Relaxed structures from a DFT study of a Si vacancy near the interface of Si3N4 on Si(001)

They can include metastable forms and reference structures, such as a clean host or a free molecule. Learned potentials proposed many of the starting structures, and made any amorphous part.

A periodic cell (H18N72Si162, charge -4), relaxed in r2SCAN:
252
Lattice="11.5491 0 0 0 11.5491 0 0.5542 0.4135 28.1478" pbc="T T T"
H 7.231 2.508 0.073
N 6.873 3.471 0.113
N 11.401 5.01 0.098
Si 6.571 8.938 0.148
N 6.558 10.625 0.167
H 0.177 5.93 0.367
N 4.059 3.88 0.503
N 4.16 0.204 0.587
Si 9.72 0.438 0.824
Si 9.93 4.54 1.004
Si 9.716 8.443 0.998
Si 2.529 3.379 1.244
Si 5.643 3.736 1.31
Si 2.812 7.689 1.342
Si 2.56 11.484 1.298
Si 5.635 11.417 1.48
Si 5.192 7.828 1.623
Si 9.991 2.374 2.22
Si 2.141 5.617 2.363
Si 9.773 6.381 2.388
Si 5.885 5.783 2.536
Si 9.603 10.193 2.486
Si 2.209 9.594 2.626
Si 5.885 1.868 2.773
Si 2.417 1.72 2.878
Si 5.574 9.705 3.029
Si 8.038 2.186 3.69
Si 0.198 6.058 3.707
Si 0.103 9.907 3.738
Si 0.25 2.151 3.757
Si 7.873 6.068 3.784
Si 3.968 5.683 3.907
Si 7.761 9.893 3.932
Si 3.722 9.905 4.431
Si 4.144 1.506 4.638
Si 0.205 4.109 5.104
Si 7.937 4.094 5.113
Si 0.175 7.954 5.123
Si 0.212 0.247 5.168
Si 7.917 0.331 5.196
Si 3.931 7.718 5.208
Si 7.84 7.933 5.222
Si 4.05 3.817 5.313
Si 2.303 0.313 6.286
Si 5.842 0.413 6.329
Si 9.841 0.223 6.544
Si 9.842 4.088 6.5
Si 5.882 7.917 6.535
Si 9.807 7.902 6.521
Si 2.08 4.074 6.571
Si 6.016 4.113 6.552
Si 2.051 7.898 6.571
Si 5.891 9.959 7.743
Si 2.123 9.938 7.763
Si 2.05 2.11 7.86
Si 5.984 2.182 7.887
Si 9.826 2.175 7.885
Si 2.053 5.993 7.932
Si 5.961 6.027 7.919
Si 9.814 5.992 7.904
Si 9.802 9.832 7.891
Si 4.004 2.195 9.205
Si 0.221 9.844 9.209
Si 7.81 9.838 9.186
Si 4.012 9.858 9.187
Si 7.901 2.187 9.252
Si 11.726 2.182 9.284
Si 4.008 6.006 9.257
Si 7.88 6.008 9.275
Si 11.714 5.99 9.309
Si 4.02 0.238 10.533
Si 7.883 0.224 10.542
Si 11.724 0.218 10.576
Si 4 4.094 10.629
Si 4.015 7.928 10.621
Si 7.853 7.919 10.648
Si 7.873 4.105 10.667
Si 11.72 4.094 10.69
Si 11.743 7.92 10.657
Si 2.113 0.245 11.918
Si 5.947 0.261 11.877
Si 9.796 11.708 11.912
Si 2.11 4.119 12.049
Si 5.916 4.115 12.001
Si 9.797 4.113 12.037
Si 2.114 7.891 12.049
Si 5.916 7.879 12.037
Si 9.795 7.853 12.013
Si 9.8 2.098 13.227
Si 5.979 9.904 13.239
Si 2.145 2.144 13.324
Si 5.88 2.159 13.287
Si 9.799 9.796 13.31
Si 2.085 9.893 13.3
Si 2.131 5.989 13.536
Si 5.877 5.954 13.506
Si 9.807 5.979 13.513
Si 7.855 2.051 14.517
Si 11.721 2.052 14.573
Si 7.867 9.768 14.646
Si 4.058 10.042 14.561
Si 11.715 9.807 14.687
Si 4.021 2.215 14.781
Si 7.817 5.879 14.873
Si 11.754 5.958 14.947
Si 4.01 5.956 15.074
Si 7.848 11.74 15.909
Si 4.128 8.229 15.956
Si 11.647 11.746 16.004
Si 4.01 0.303 16.116
Si 7.861 3.785 16.067
Si 11.728 3.823 16.083
Si 7.771 7.891 16.118
Si 11.849 7.997 16.224
Si 4.007 3.829 16.556
H 9.595 9.803 17.199
Si 9.681 0.698 17.272
Si 9.802 3.168 17.261
Si 9.741 8.306 17.292
Si 5.91 8.533 17.45
Si 2.365 8.693 17.381
Si 6.027 11.706 17.376
Si 1.998 11.79 17.389
Si 6.167 3.22 17.621
Si 1.821 3.313 17.712
N 6.06 10.136 18.183
N 2.119 10.254 18.276
N 6.288 1.539 18.468
N 1.635 1.638 18.491
N 2.787 7.449 18.56
H 6.381 6.658 18.782
N 5.672 7.387 18.756
N 9.817 3.988 18.882
H 11.598 7.186 18.909
H 6.804 10.099 18.89
N 6.658 4.322 18.958
N 1.347 4.515 18.955
Si 4.193 6.838 19.415
Si 9.936 11.143 19.381
N 4.032 5.103 19.457
Si 1.371 7.338 19.542
N 11.141 9.876 19.453
Si 9.832 8.694 19.609
Si 8.237 4.05 19.673
Si 11.343 4.232 19.766
Si 1.255 10.145 19.797
Si 0.793 1.357 20.046
N 8.762 10.059 20.127
N 10.68 0.851 20.225
Si 6.426 1.671 20.214
Si 5.385 4.293 20.196
Si 2.48 4.89 20.268
H 10.059 1.64 20.371
N 7.838 2.601 20.623
N 1.642 8.732 20.571
N 5.121 2.697 20.72
N 0.513 2.908 20.671
N 1.752 6.33 20.822
N 1.598 11.528 20.825
H 4.016 10.245 20.883
N 9.313 7.742 20.997
H 6.163 8.69 21.004
N 8.405 5.027 21.099
N 4.164 7.165 21.206
N 10.964 5.048 21.288
N 6.004 0.547 21.517
Si 2.584 7.715 21.545
H 6.524 5.782 21.627
Si 8.372 9.203 21.604
N 5.787 5.09 21.683
Si 9.605 6.13 21.698
N 6.641 9.209 21.741
N 3.09 4.367 21.826
N 4.001 10.382 21.896
Si 8.315 3.564 22.001
Si 11.262 3.465 22.058
Si 4.904 1.78 22.171
Si 4.29 5.691 22.232
Si 2.662 11.459 22.242
Si 5.716 10.558 22.306
N 3.186 1.56 22.375
N 9.798 2.75 22.392
H 11.599 8.721 22.502
Si 2.517 3.092 22.848
H 11.034 11.537 22.827
N 11.312 7.934 23.074
N 2.414 8.052 23.136
N 0.833 3.022 23.237
N 8.98 9.516 23.241
N 9.289 6.389 23.437
N 8.003 3.778 23.714
N 5.454 2.003 23.834
N 2.108 10.817 23.82
N 10.903 11.492 23.837
N 8.235 0.917 23.877
Si 9.119 2.388 23.916
N 4.224 5.915 23.942
Si 9.82 8.057 23.855
Si 1.112 7.403 23.963
N 6.064 10.793 24.017
N 1.363 5.762 24.141
Si 9.237 11.05 24.208
H 4.443 7.893 24.256
Si 2.677 9.225 24.338
N 3.097 3.5 24.387
Si 6.599 0.85 24.471
Si 8.392 5.291 24.505
H 0.611 5.259 24.61
N 4.313 8.797 24.699
Si 2.836 5.168 24.786
Si 0.813 11.517 24.803
Si 12.005 2.72 24.867
N 7.042 6.262 24.907
N 10.296 2.495 25.076
Si 4.474 2.757 25.093
Si 5.497 5.602 25.052
N 1.407 8.417 25.345
Si 5.577 9.732 25.311
N 1.313 1.46 25.556
N 10.094 8.374 25.573
N 5.25 4.097 25.816
N 8.801 10.798 25.872
N 11.965 4.041 25.952
N 9.103 4.832 26.036
N 6.584 0.975 26.209
N 11.901 10.693 26.173
N 3.932 1.69 26.326
Si 10.312 3.685 26.282
N 6.98 8.8 26.272
Si 11.663 9.018 26.292
Si 8.796 9.186 26.381
N 2.831 5.277 26.523
Si 6.767 7.048 26.473
N 4.751 10.55 26.527
N 5.194 6.474 26.593
Si 5.045 0.598 27.035
Si 2.323 1.675 26.986
H 4.089 9.989 27.048
Si 4.46 5.01 27.12
Si 8.005 11.905 27.068
Si 1.44 4.521 27.224
H 10.261 3.207 27.655
Si 8.579 5.031 27.726
N 7.797 6.538 27.698
N 9.067 1.299 27.883
Si 12.01 11.053 27.865
N 2.087 3.127 28.001
H 3.01 8.261 28.044
N 11.599 9.22 28.043
N 2.055 11.844 28.026
H 8.362 7.264 28.126
N 8.836 8.967 28.083

A periodic cell (H18N72Si162, charge -4), relaxed in r2SCAN:
252
Lattice="11.5491 0 0 0 11.5491 0 0.5542 0.4135 28.1478" pbc="T T T"
H 7.222 2.572 0.041
N 6.882 3.538 0.1
N 11.422 5.002 0.109
H 0.187 5.936 0.343
N 6.651 10.697 0.268
N 4.064 3.912 0.51
N 4.177 0.187 0.582
Si 9.748 0.434 0.796
Si 7.003 9.152 0.924
Si 9.936 4.547 0.991
Si 9.784 8.427 0.981
Si 2.544 3.381 1.243
Si 5.659 3.816 1.295
Si 2.81 7.67 1.35
Si 2.586 11.451 1.294
Si 5.2 7.865 1.539
Si 5.639 11.458 1.498
Si 10.024 2.361 2.206
Si 2.132 5.607 2.367
Si 9.788 6.376 2.389
Si 5.871 5.852 2.537
Si 9.597 10.184 2.47
Si 2.204 9.575 2.646
Si 5.948 1.938 2.721
Si 2.448 1.704 2.873
Si 5.553 9.716 3.071
Si 8.084 2.19 3.691
Si 0.193 6.036 3.714
Si 0.087 9.898 3.735
Si 0.274 2.127 3.772
Si 7.875 6.082 3.763
Si 3.96 5.718 3.895
Si 7.75 9.894 3.903
Si 4.295 1.682 4.489
Si 3.66 9.955 4.49
Si 0.206 4.091 5.104
Si 7.945 4.11 5.097
Si 0.167 7.941 5.115
Si 0.188 0.218 5.181
Si 7.915 0.333 5.191
Si 3.901 7.744 5.216
Si 7.833 7.939 5.204
Si 4.057 3.89 5.321
Si 2.273 0.156 6.287
Si 5.821 0.461 6.273
Si 9.841 4.076 6.496
Si 5.873 7.926 6.512
Si 9.793 7.894 6.508
Si 9.823 0.219 6.554
Si 2.072 4.02 6.574
Si 6.027 4.135 6.55
Si 2.023 7.856 6.582
Si 5.837 9.97 7.704
Si 2.05 2.027 7.829
Si 2.061 9.864 7.816
Si 5.954 2.196 7.873
Si 9.827 2.166 7.885
Si 2.037 5.944 7.93
Si 5.953 6.043 7.916
Si 9.803 5.984 7.897
Si 9.775 9.815 7.889
Si 3.984 2.178 9.199
Si 7.887 2.178 9.232
Si 3.994 5.995 9.249
Si 3.983 9.843 9.186
Si 7.77 9.846 9.163
Si 11.719 9.812 9.247
Si 0.185 2.161 9.273
Si 7.87 6.008 9.265
Si 11.697 5.966 9.31
Si 4.001 0.223 10.527
Si 7.86 0.223 10.533
Si 11.702 0.209 10.577
Si 3.979 4.082 10.615
Si 7.855 4.096 10.645
Si 3.994 7.915 10.619
Si 7.82 7.918 10.634
Si 11.701 4.069 10.684
Si 11.71 7.888 10.669
Si 2.094 0.236 11.91
Si 5.928 0.25 11.872
Si 9.773 11.707 11.908
Si 2.092 4.113 12.041
Si 5.894 4.104 11.988
Si 9.777 4.099 12.027
Si 5.892 7.87 12.036
Si 9.76 7.851 12.017
Si 2.096 7.882 12.053
Si 9.779 2.091 13.227
Si 5.959 9.896 13.237
Si 2.126 2.136 13.314
Si 5.866 2.151 13.278
Si 9.777 9.795 13.31
Si 2.065 9.888 13.296
Si 5.86 5.941 13.506
Si 2.116 5.973 13.538
Si 9.77 5.96 13.515
Si 7.836 2.048 14.513
Si 11.706 2.049 14.565
Si 7.846 9.764 14.646
Si 4.037 10.038 14.553
Si 11.694 9.805 14.682
Si 4.007 2.212 14.765
Si 7.792 5.876 14.88
Si 11.732 5.955 14.933
Si 4.001 5.952 15.072
Si 7.834 11.739 15.907
Si 4.111 8.23 15.954
Si 11.629 11.745 15.999
Si 3.996 0.3 16.106
Si 7.855 3.774 16.066
Si 11.706 3.818 16.077
Si 7.752 7.89 16.124
Si 11.823 7.995 16.216
Si 3.994 3.822 16.548
H 9.583 9.797 17.17
Si 9.668 0.689 17.276
Si 9.792 3.168 17.27
Si 9.724 8.305 17.3
Si 2.348 8.682 17.381
Si 6.012 11.716 17.373
Si 1.982 11.79 17.383
Si 5.891 8.542 17.453
Si 6.163 3.234 17.634
Si 1.803 3.319 17.715
N 6.046 10.148 18.178
N 2.102 10.25 18.258
N 1.625 1.642 18.475
N 6.27 1.557 18.455
N 2.77 7.438 18.549
N 5.647 7.394 18.748
H 6.383 6.696 18.819
N 9.811 3.994 18.879
N 1.337 4.519 18.949
H 11.589 7.183 18.901
H 6.78 10.11 18.895
N 6.654 4.333 18.959
Si 4.176 6.835 19.419
N 11.133 9.873 19.442
Si 9.928 11.14 19.39
N 4.022 5.099 19.451
Si 1.359 7.333 19.543
Si 9.82 8.694 19.62
Si 8.232 4.054 19.68
Si 11.336 4.234 19.773
Si 1.247 10.144 19.794
Si 0.794 1.357 20.044
N 8.757 10.061 20.134
N 10.681 0.856 20.206
Si 6.417 1.677 20.214
Si 5.377 4.3 20.203
Si 2.472 4.886 20.273
H 10.06 1.636 20.394
N 7.84 2.594 20.606
N 1.638 8.729 20.557
N 5.119 2.703 20.72
N 0.519 2.909 20.665
N 1.742 6.327 20.82
N 1.601 11.528 20.812
H 4.023 10.277 20.864
N 9.3 7.736 20.994
H 6.156 8.687 21.013
N 8.407 5.015 21.108
N 4.149 7.162 21.2
N 10.961 5.04 21.293
N 6 0.55 21.501
Si 2.572 7.717 21.548
H 6.525 5.781 21.648
Si 8.368 9.203 21.624
N 5.778 5.1 21.682
Si 9.603 6.129 21.715
N 6.637 9.213 21.74
N 3.086 4.362 21.823
N 4 10.385 21.88
Si 8.331 3.539 21.998
Si 11.267 3.454 22.062
Si 4.909 1.78 22.178
Si 4.28 5.69 22.238
Si 2.663 11.455 22.246
Si 5.714 10.563 22.312
N 3.189 1.558 22.369
N 9.811 2.715 22.375
H 11.574 8.759 22.575
H 11.02 11.516 22.841
Si 2.519 3.085 22.853
N 11.291 7.93 23.085
N 2.399 8.051 23.134
N 0.838 3.01 23.235
N 8.984 9.513 23.243
N 9.289 6.378 23.445
N 8.022 3.744 23.702
N 5.459 2.007 23.837
N 2.103 10.813 23.814
N 8.24 0.906 23.879
Si 9.136 2.361 23.91
N 4.208 5.896 23.941
Si 9.804 8.052 23.894
N 10.895 11.48 23.851
Si 1.1 7.403 23.969
N 6.054 10.814 24.004
N 1.352 5.758 24.14
H 4.44 7.895 24.238
Si 9.227 11.034 24.236
Si 2.683 9.22 24.344
N 3.089 3.488 24.395
Si 6.606 0.848 24.484
Si 8.392 5.257 24.497
H 0.6 5.26 24.613
N 4.322 8.808 24.666
Si 2.824 5.161 24.79
Si 0.809 11.508 24.809
Si 12.018 2.712 24.872
N 7.027 6.173 24.874
Si 5.488 5.565 25.045
N 10.311 2.493 25.07
Si 4.468 2.739 25.102
N 1.395 8.421 25.342
Si 5.647 9.683 25.285
N 1.32 1.449 25.562
N 10.064 8.392 25.601
N 5.228 4.076 25.832
N 8.78 10.795 25.892
N 11.978 4.029 25.956
N 9.118 4.82 26.025
N 7.019 8.722 25.953
N 6.601 0.982 26.227
N 11.895 10.692 26.179
N 3.939 1.647 26.319
Si 10.321 3.673 26.287
Si 11.639 9.016 26.289
Si 6.761 7.08 26.393
Si 8.677 9.172 26.388
N 2.826 5.282 26.525
N 4.831 10.503 26.528
N 5.192 6.476 26.561
Si 5.065 0.555 27.021
Si 2.338 1.657 26.989
Si 4.46 5.029 27.116
H 4.291 9.89 27.126
Si 8.027 11.909 27.086
Si 1.448 4.511 27.228
N 7.813 6.594 27.616
H 10.293 3.243 27.675
Si 8.59 5.094 27.696
N 9.133 1.327 27.832
Si 12.036 11.029 27.868
N 2.108 3.118 28.006
N 11.671 9.203 28.049
N 2.071 11.834 28.038
H 8.247 7.344 28.142
H 2.924 8.276 28.082
N 8.9 8.997 28.095

A periodic cell (H18N72Si162, charge -3, net moment 1 μB), relaxed in r2SCAN:
252
Lattice="11.5491 0 0 0 11.5491 0 0.5542 0.4135 28.1478" pbc="T T T"
H 7.23 2.505 0.076
N 6.873 3.468 0.119
N 11.401 5.009 0.103
Si 6.566 8.935 0.14
N 6.556 10.623 0.173
H 0.161 5.941 0.349
N 4.058 3.88 0.505
N 4.159 0.205 0.592
Si 9.717 0.436 0.822
Si 9.929 4.538 1.003
Si 9.713 8.442 0.996
Si 2.527 3.38 1.244
Si 5.641 3.738 1.31
Si 2.811 7.688 1.346
Si 2.559 11.481 1.301
Si 5.632 11.412 1.482
Si 5.191 7.833 1.629
Si 9.993 2.37 2.217
Si 2.138 5.614 2.362
Si 9.771 6.378 2.388
Si 5.883 5.785 2.535
Si 9.597 10.191 2.485
Si 2.206 9.592 2.633
Si 5.891 1.868 2.773
Si 2.415 1.722 2.878
Si 5.567 9.707 3.04
Si 8.044 2.182 3.693
Si 0.194 6.053 3.705
Si 0.094 9.902 3.736
Si 0.248 2.147 3.759
Si 7.872 6.065 3.783
Si 3.966 5.679 3.903
Si 7.758 9.89 3.935
Si 3.713 9.894 4.445
Si 4.156 1.532 4.621
Si 0.202 4.106 5.102
Si 7.935 4.093 5.111
Si 0.17 7.95 5.12
Si 0.207 0.24 5.164
Si 7.925 0.325 5.197
Si 3.925 7.706 5.212
Si 7.836 7.928 5.221
Si 4.05 3.826 5.317
Si 2.307 0.29 6.262
Si 5.846 0.415 6.316
Si 9.839 4.083 6.498
Si 5.879 7.912 6.532
Si 9.803 7.896 6.519
Si 9.844 0.216 6.551
Si 2.074 4.066 6.57
Si 6.017 4.111 6.553
Si 2.044 7.89 6.57
Si 5.881 9.956 7.734
Si 2.051 2.094 7.846
Si 2.121 9.928 7.765
Si 5.979 2.179 7.886
Si 9.825 2.172 7.886
Si 2.045 5.986 7.93
Si 5.959 6.024 7.92
Si 9.81 5.987 7.904
Si 9.801 9.822 7.896
Si 3.998 2.189 9.2
Si 0.22 9.835 9.215
Si 7.804 9.836 9.182
Si 4.01 9.853 9.184
Si 7.898 2.182 9.252
Si 11.729 2.173 9.276
Si 4.003 6.003 9.251
Si 7.877 6.004 9.273
Si 11.709 5.981 9.308
Si 4.015 0.233 10.528
Si 7.878 0.22 10.541
Si 11.72 0.213 10.572
Si 3.994 4.091 10.621
Si 4.012 7.923 10.618
Si 7.846 7.915 10.643
Si 7.87 4.101 10.662
Si 11.719 4.084 10.685
Si 11.739 7.909 10.657
Si 2.108 0.24 11.912
Si 5.941 0.257 11.875
Si 9.792 11.703 11.909
Si 2.109 4.112 12.047
Si 5.908 4.111 11.996
Si 9.794 4.103 12.034
Si 5.911 7.877 12.036
Si 9.789 7.853 12.012
Si 2.114 7.886 12.051
Si 9.797 2.091 13.226
Si 5.973 9.902 13.239
Si 2.142 2.137 13.319
Si 5.878 2.156 13.282
Si 9.793 9.794 13.311
Si 2.078 9.891 13.296
Si 5.875 5.95 13.504
Si 2.133 5.979 13.538
Si 9.8 5.971 13.513
Si 7.851 2.048 14.51
Si 11.72 2.048 14.568
Si 7.861 9.766 14.645
Si 4.048 10.041 14.554
Si 11.708 9.804 14.684
Si 4.02 2.211 14.772
Si 7.813 5.876 14.87
Si 11.753 5.953 14.939
Si 4.014 5.953 15.072
Si 7.846 11.74 15.906
Si 4.12 8.232 15.954
Si 11.643 11.744 16.001
Si 4.009 0.299 16.112
Si 7.863 3.777 16.063
Si 11.721 3.818 16.079
Si 7.767 7.888 16.118
Si 11.84 7.994 16.22
Si 4.003 3.824 16.552
H 9.599 9.799 17.171
Si 9.68 0.692 17.273
Si 9.799 3.169 17.265
Si 9.737 8.305 17.294
Si 5.904 8.534 17.449
Si 2.358 8.685 17.383
Si 6.025 11.709 17.375
Si 1.992 11.79 17.388
Si 6.169 3.223 17.629
Si 1.813 3.315 17.716
N 6.063 10.138 18.175
N 2.113 10.25 18.265
N 6.283 1.545 18.463
N 1.63 1.64 18.484
N 2.779 7.442 18.555
N 5.661 7.385 18.746
H 6.381 6.668 18.791
N 9.815 3.991 18.88
H 11.593 7.185 18.906
H 6.803 10.1 18.887
N 6.657 4.326 18.957
N 1.343 4.516 18.953
Si 4.186 6.835 19.414
N 11.138 9.877 19.447
Si 9.932 11.144 19.387
N 4.028 5.099 19.454
Si 1.365 7.335 19.544
Si 9.828 8.696 19.612
Si 8.235 4.053 19.676
Si 11.34 4.234 19.77
Si 1.252 10.144 19.794
Si 0.792 1.358 20.047
N 8.759 10.062 20.128
N 10.678 0.855 20.221
Si 6.423 1.673 20.217
Si 5.381 4.294 20.199
Si 2.478 4.889 20.271
H 10.058 1.64 20.385
N 7.836 2.602 20.62
N 1.641 8.731 20.564
N 5.119 2.697 20.719
N 0.513 2.91 20.671
N 1.749 6.329 20.822
N 1.599 11.528 20.818
H 4.016 10.248 20.882
N 9.308 7.743 20.995
H 6.156 8.683 21.013
N 8.403 5.028 21.1
N 4.16 7.164 21.201
N 10.961 5.047 21.288
N 6.002 0.547 21.515
Si 2.582 7.717 21.544
H 6.523 5.783 21.629
Si 8.368 9.204 21.608
N 5.785 5.093 21.683
Si 9.604 6.131 21.701
N 6.638 9.209 21.742
N 3.09 4.367 21.826
N 3.999 10.382 21.895
Si 8.314 3.564 22.002
Si 11.261 3.464 22.061
Si 4.902 1.78 22.173
Si 4.288 5.692 22.234
Si 2.66 11.459 22.242
Si 5.714 10.557 22.309
N 3.184 1.561 22.373
N 9.796 2.747 22.391
H 11.597 8.73 22.514
H 11.032 11.535 22.831
Si 2.515 3.092 22.85
N 11.309 7.934 23.072
N 2.411 8.053 23.134
N 0.832 3.021 23.238
N 8.978 9.516 23.243
N 9.286 6.39 23.438
N 8.002 3.779 23.714
N 5.451 2.002 23.835
N 2.105 10.818 23.818
N 10.901 11.492 23.84
N 8.233 0.917 23.879
Si 9.117 2.387 23.917
N 4.222 5.917 23.943
Si 9.819 8.057 23.857
Si 1.109 7.402 23.962
N 6.061 10.794 24.019
N 1.361 5.76 24.14
Si 9.234 11.05 24.211
H 4.439 7.892 24.261
Si 2.673 9.225 24.338
N 3.096 3.501 24.388
Si 6.597 0.85 24.473
Si 8.389 5.292 24.506
H 0.609 5.259 24.609
N 4.308 8.798 24.702
Si 2.833 5.168 24.787
Si 0.811 11.517 24.805
Si 12.004 2.72 24.869
N 7.041 6.264 24.909
N 10.295 2.496 25.077
Si 4.472 2.758 25.095
Si 5.495 5.604 25.053
N 1.405 8.416 25.344
Si 5.571 9.734 25.313
N 1.311 1.46 25.56
N 10.093 8.374 25.575
N 5.25 4.097 25.817
N 8.8 10.798 25.876
N 11.964 4.042 25.954
N 9.1 4.832 26.038
N 6.581 0.973 26.212
N 11.902 10.692 26.174
N 3.93 1.693 26.331
Si 10.311 3.686 26.282
N 6.976 8.801 26.284
Si 11.662 9.017 26.292
Si 8.796 9.186 26.383
N 2.83 5.276 26.524
Si 6.764 7.046 26.476
N 4.748 10.551 26.532
N 5.192 6.474 26.595
Si 5.042 0.6 27.037
Si 2.32 1.676 26.99
H 4.075 9.993 27.042
Si 4.458 5.01 27.12
Si 8.002 11.905 27.071
Si 1.438 4.522 27.226
H 10.258 3.207 27.655
Si 8.576 5.029 27.727
N 7.791 6.536 27.705
N 9.06 1.3 27.89
Si 12.008 11.051 27.865
N 2.083 3.128 28.008
H 3.009 8.262 28.05
N 11.597 9.219 28.045
N 2.052 11.844 28.032
H 8.362 7.262 28.126
N 8.833 8.964 28.085
